Relaxed surfaces of Mo3I8Hg2 (P-1)

Miller indices refer to the conventional cell with roughly a = 12.8 Å, b = 11.8 Å, c = 10.3 Å, alpha = 55.7°, beta = 105.0°, gamma = 132.4°. A slab's termination, or an adsorbate's site, needn't be the most stable one. Unless it was free, the lattice is the bulk crystal's, which may come from another functional.

A (101) slab (8 Hg, 32 I and 12 Mo atoms), relaxed in r2SCAN+rVV10 with the first 30 atoms held:
52
Lattice="11.6617 0 0 2.6336 11.4809 0 0 0 30.7808" pbc="T T F"
Mo 5.148 2.935 11.639
Mo 7.711 3.61 11.721
Mo 4.468 5.446 12.165
Mo 7.03 6.121 12.247
I 1.948 6.813 12.466
I 8.442 8.566 12.777
Hg 3.011 9.423 13.072
I 6.847 1.493 13.313
Hg 5.134 10.878 13.579
I 3.433 3.439 13.783
Mo 6.134 4.144 13.784
I 8.836 4.849 13.96
I 11.96 10.089 14.185
I 5.426 6.763 14.453
I 11.633 2.058 15.03
I 4.001 0.045 15.751
I 12.841 6.821 16.327
I 6.308 3.495 16.596
I 9.431 8.735 16.821
Mo 12.134 9.441 16.997
I 3.173 10.145 16.998
Hg 1.472 2.706 17.202
I 8.787 0.61 17.468
Hg 3.595 4.161 17.709
I 9.825 5.018 18.004
I 4.658 6.771 18.315
Mo 11.237 7.463 18.533
Mo 2.139 8.138 18.616
Mo 10.557 9.974 19.059
Mo 13.12 10.65 19.142
I 5.97 5.451 7.359
I 8.126 9.008 8.105
I 6.745 2.285 9.44
I 3.342 4.204 9.936
Mo 6.045 4.909 10.087
I 8.749 5.621 10.112
Hg 9.51 9.745 10.243
I 5.333 7.561 10.571
Hg 11.49 11.282 11.034
I 3.703 0.483 11.111
I 10.29 2.203 11.338
I 7.978 11.381 19.443
I 11.931 1.621 19.67
Hg 6.778 2.302 19.747
I 12.935 6.024 20.21
Hg 8.758 3.84 20.538
I 9.519 7.964 20.668
Mo 12.223 8.675 20.694
I 3.264 9.38 20.845
I 11.522 11.299 21.341
I 10.142 4.576 22.676
I 12.298 8.133 23.421

A (101) slab (12 Hg, 48 I and 18 Mo atoms), relaxed in r2SCAN+rVV10 with the first 26 atoms held:
78
Lattice="11.6617 0 0 2.6336 11.4809 0 0 0 37.6756" pbc="T T F"
I 4.001 0.045 15.751
I 12.841 6.821 16.327
I 6.308 3.495 16.596
I 9.431 8.735 16.821
Mo 12.134 9.441 16.997
I 3.173 10.145 16.998
Hg 1.472 2.706 17.202
I 8.787 0.61 17.468
Hg 3.595 4.161 17.709
I 9.825 5.018 18.004
I 4.658 6.771 18.315
Mo 11.237 7.463 18.533
Mo 2.139 8.138 18.616
Mo 10.557 9.974 19.059
Mo 13.12 10.65 19.142
I 8.038 11.341 19.36
I 11.898 1.614 19.672
Hg 6.467 2.47 19.966
I 12.936 6.021 20.208
Hg 8.59 3.926 20.474
I 9.522 7.967 20.678
Mo 12.223 8.672 20.679
I 3.264 9.377 20.855
I 3.754 3.136 21.08
I 11.516 11.291 21.348
I 6.061 6.586 21.925
I 6.032 5.425 7.338
I 8.178 9.012 8.102
I 6.762 2.258 9.439
I 3.377 4.206 9.898
Mo 6.083 4.894 10.068
I 8.791 5.591 10.108
Hg 9.553 9.719 10.253
I 5.389 7.555 10.539
I 3.688 0.494 11.093
Hg 11.517 11.267 11.059
I 10.313 2.187 11.342
Mo 5.155 2.934 11.625
Mo 7.732 3.586 11.712
Mo 4.495 5.453 12.127
Mo 7.063 6.109 12.232
I 1.955 6.853 12.335
I 8.468 8.555 12.779
Hg 3.059 9.391 13.123
I 6.827 1.482 13.326
Hg 5.161 10.908 13.554
I 3.432 3.469 13.76
Mo 6.142 4.146 13.764
I 8.855 4.819 13.95
I 11.976 10.078 14.196
I 5.439 6.766 14.427
I 11.641 2.044 15.026
I 10.082 4.588 22.649
I 7.256 11.346 23.248
I 12.381 8.034 23.48
I 1.206 1.812 23.726
Mo 3.92 2.486 23.912
I 6.63 3.163 23.915
Hg 7.535 7.204 24.122
I 3.235 5.149 24.349
Hg 9.636 8.722 24.553
I 4.228 9.557 24.896
I 10.741 11.26 25.34
Mo 2.999 0.523 25.444
Mo 5.567 1.178 25.548
Mo 2.329 3.045 25.964
Mo 4.907 3.698 26.051
I 11.411 4.445 26.334
I 6.374 6.138 26.583
Hg 12.841 6.845 26.617
I 7.306 10.558 27.137
Hg 3.142 8.394 27.422
I 1.271 1.04 27.568
Mo 3.979 1.738 27.608
I 6.685 2.426 27.778
I 3.3 4.374 28.237
I 4.517 9.101 29.574
I 4.03 1.207 30.337
